Relaxed structures from a DFT study of these cases:
- S in place of one Ta atom in the top plane of the Ta(110) surface
- S in place of one Ta atom 2.2 Å below the Ta(110) surface
- S in place of one Ta atom 4.6 Å below the Ta(110) surface

They can include metastable forms, forms that only their symmetry keeps from distorting, and reference structures, such as a clean host or a free molecule. Many lattices were held, and may come from another functional. Learned potentials proposed many of the starting structures, and made any amorphous part.

A slab (1 S and 47 Ta atoms), relaxed in rev-vdW-DF2 with the first 16 atoms held:
48
Lattice="8.0841 0 0 -2.6947 7.6218 0 0 0 25.2" pbc="T T F"
Ta 4.042 0 5.5
Ta 6.737 0.953 5.5
Ta 1.347 1.906 5.5
Ta 4.042 2.858 5.5
Ta -1.347 3.811 5.5
Ta 1.347 4.764 5.5
Ta 4.042 5.716 5.5
Ta -1.347 6.669 5.5
Ta 0 0 7.834
Ta 2.695 0.953 7.834
Ta 5.389 1.906 7.834
Ta 0 2.858 7.834
Ta 2.695 3.811 7.834
Ta 5.389 4.764 7.834
Ta 0 5.716 7.834
Ta 2.695 6.669 7.834
Ta 4.037 0.002 10.139
Ta 4.046 5.712 10.144
Ta 6.735 0.947 10.154
Ta 1.343 1.907 10.159
Ta 4.04 2.856 10.155
Ta -1.344 3.807 10.156
Ta 1.35 4.765 10.154
Ta -1.348 6.669 10.155
Ta 0.018 0.008 12.491
Ta 2.678 0.961 12.51
Ta 5.386 1.915 12.49
Ta 0.007 2.849 12.539
Ta 2.69 3.786 12.491
Ta 5.4 4.752 12.5
Ta -0.014 5.711 12.49
Ta 2.693 6.666 12.47
Ta 6.716 0.912 14.78
Ta 4.031 2.836 14.818
Ta 1.374 4.79 14.78
Ta 4.062 5.697 14.837
Ta -1.335 6.68 14.818
Ta 1.364 7.605 14.808
Ta 1.316 1.922 14.942
Ta 6.72 3.818 14.908
Ta 5.471 1.946 16.96
Ta 2.692 3.813 17.006
Ta -0.016 5.619 16.96
Ta 5.381 7.616 17.005
Ta 2.917 0.79 17.134
Ta 5.268 4.844 17.127
Ta 2.705 6.656 17.091
S 0.949 2.182 17.725

A slab (1 S and 47 Ta atoms), relaxed in rev-vdW-DF2 with the first 16 atoms held:
48
Lattice="8.0841 0 0 -2.6947 7.6218 0 0 0 25.2" pbc="T T F"
Ta 4.042 0 5.5
Ta 6.737 0.953 5.5
Ta 1.347 1.906 5.5
Ta 4.042 2.858 5.5
Ta -1.347 3.811 5.5
Ta 1.347 4.764 5.5
Ta 4.042 5.716 5.5
Ta -1.347 6.669 5.5
Ta 0 0 7.834
Ta 2.695 0.953 7.834
Ta 5.389 1.906 7.834
Ta 0 2.858 7.834
Ta 2.695 3.811 7.834
Ta 5.389 4.764 7.834
Ta 0 5.716 7.834
Ta 2.695 6.669 7.834
Ta 1.342 1.908 10.127
Ta 6.711 3.827 10.141
Ta 1.373 7.603 10.121
Ta 6.73 0.955 10.161
Ta 4.038 2.852 10.156
Ta 1.342 4.766 10.163
Ta 4.039 5.716 10.18
Ta -1.343 6.671 10.154
Ta 2.779 0.892 12.417
Ta -0.082 2.913 12.443
Ta 8.078 0.007 12.486
Ta 5.375 1.927 12.518
Ta 2.68 3.807 12.493
Ta 5.358 4.781 12.508
Ta -0.027 5.718 12.519
Ta 2.707 6.657 12.507
S 1.353 1.847 14.099
Ta 6.751 0.919 14.847
Ta 3.912 2.782 14.931
Ta 6.65 3.872 14.893
Ta 1.382 4.763 14.852
Ta 4.078 5.69 14.903
Ta -1.322 6.816 14.929
Ta 1.417 7.572 14.859
Ta 0.628 2.412 16.307
Ta 5.52 1.902 17.023
Ta 0.047 5.599 17.024
Ta 2.881 0.825 17.142
Ta 5.396 4.76 17.117
Ta 2.787 3.881 17.213
Ta 2.66 6.694 17.164
Ta 5.352 7.509 17.217

A slab (1 S and 47 Ta atoms), relaxed in rev-vdW-DF2 with the first 16 atoms held:
48
Lattice="8.0841 0 0 -2.6947 7.6218 0 0 0 25.2" pbc="T T F"
Ta 4.042 0 5.5
Ta 6.737 0.953 5.5
Ta 1.347 1.906 5.5
Ta 4.042 2.858 5.5
Ta -1.347 3.811 5.5
Ta 1.347 4.764 5.5
Ta 4.042 5.716 5.5
Ta -1.347 6.669 5.5
Ta 0 0 7.834
Ta 2.695 0.953 7.834
Ta 5.389 1.906 7.834
Ta 0 2.858 7.834
Ta 2.695 3.811 7.834
Ta 5.389 4.764 7.834
Ta 0 5.716 7.834
Ta 2.695 6.669 7.834
Ta 6.749 0.944 10.142
Ta 4.03 2.866 10.142
Ta -1.327 3.84 10.117
Ta 1.324 7.589 10.126
Ta 1.326 1.909 10.162
Ta 1.35 4.758 10.154
Ta 4.053 5.698 10.162
Ta -1.353 6.67 10.154
S 5.1 1.497 12.032
Ta 2.66 0.956 12.493
Ta -0.078 2.84 12.514
Ta 2.632 3.823 12.488
Ta 5.399 4.683 12.514
Ta -0.015 5.695 12.508
Ta 2.71 6.637 12.493
Ta -2.661 7.566 12.488
Ta 4.044 0.002 14.828
Ta 6.735 0.999 14.781
Ta 1.351 1.928 14.807
Ta 4.087 2.871 14.781
Ta 1.373 4.774 14.816
Ta 4.062 5.727 14.807
Ta -1.345 6.696 14.816
Ta -1.307 3.867 14.89
Ta 0.006 0.022 17.033
Ta 2.715 0.969 17.044
Ta 5.41 1.934 17.02
Ta 2.714 3.824 17.033
Ta 2.704 6.693 17.043
Ta 0.029 2.871 17.072
Ta 5.392 4.795 17.072
Ta 0.02 5.745 17.073

A slab (1 S and 47 Ta atoms), relaxed in rev-vdW-DF2 with the first 16 atoms held:
48
Lattice="8.0841 0 0 -2.6947 7.6218 0 0 0 25.2" pbc="T T F"
Ta 4.042 0 5.5
Ta 6.737 0.953 5.5
Ta 1.347 1.906 5.5
Ta 4.042 2.858 5.5
Ta -1.347 3.811 5.5
Ta 1.347 4.764 5.5
Ta 4.042 5.716 5.5
Ta -1.347 6.669 5.5
Ta 0 0 7.834
Ta 2.695 0.953 7.834
Ta 5.389 1.906 7.834
Ta 0 2.858 7.834
Ta 2.695 3.811 7.834
Ta 5.389 4.764 7.834
Ta 0 5.716 7.834
Ta 2.695 6.669 7.834
Ta 4.002 2.888 10.062
Ta -1.323 3.811 10.134
Ta 1.356 7.599 10.134
Ta 6.747 0.946 10.209
Ta 1.336 1.88 10.163
Ta 1.362 4.754 10.156
Ta 4.064 5.736 10.163
Ta -1.315 6.647 10.156
S 5.138 2.082 12.107
Ta 2.785 0.912 12.499
Ta 0 2.762 12.517
Ta 2.72 3.796 12.469
Ta 5.461 4.693 12.499
Ta 0.076 5.665 12.517
Ta 2.788 6.705 12.516
Ta -2.56 7.529 12.51
Ta 4.207 2.746 14.731
Ta 6.85 0.878 14.818
Ta 1.468 1.837 14.804
Ta 1.471 4.681 14.799
Ta 4.151 5.632 14.804
Ta -1.249 6.604 14.832
Ta -1.207 3.766 14.874
Ta 1.441 7.511 14.873
Ta 5.492 1.838 17.021
Ta 2.824 3.725 17.022
Ta -2.586 7.55 17.045
Ta 2.81 0.882 17.058
Ta 0.133 2.778 17.069
Ta 5.499 4.685 17.058
Ta 0.127 5.632 17.071
Ta 2.819 6.577 17.068
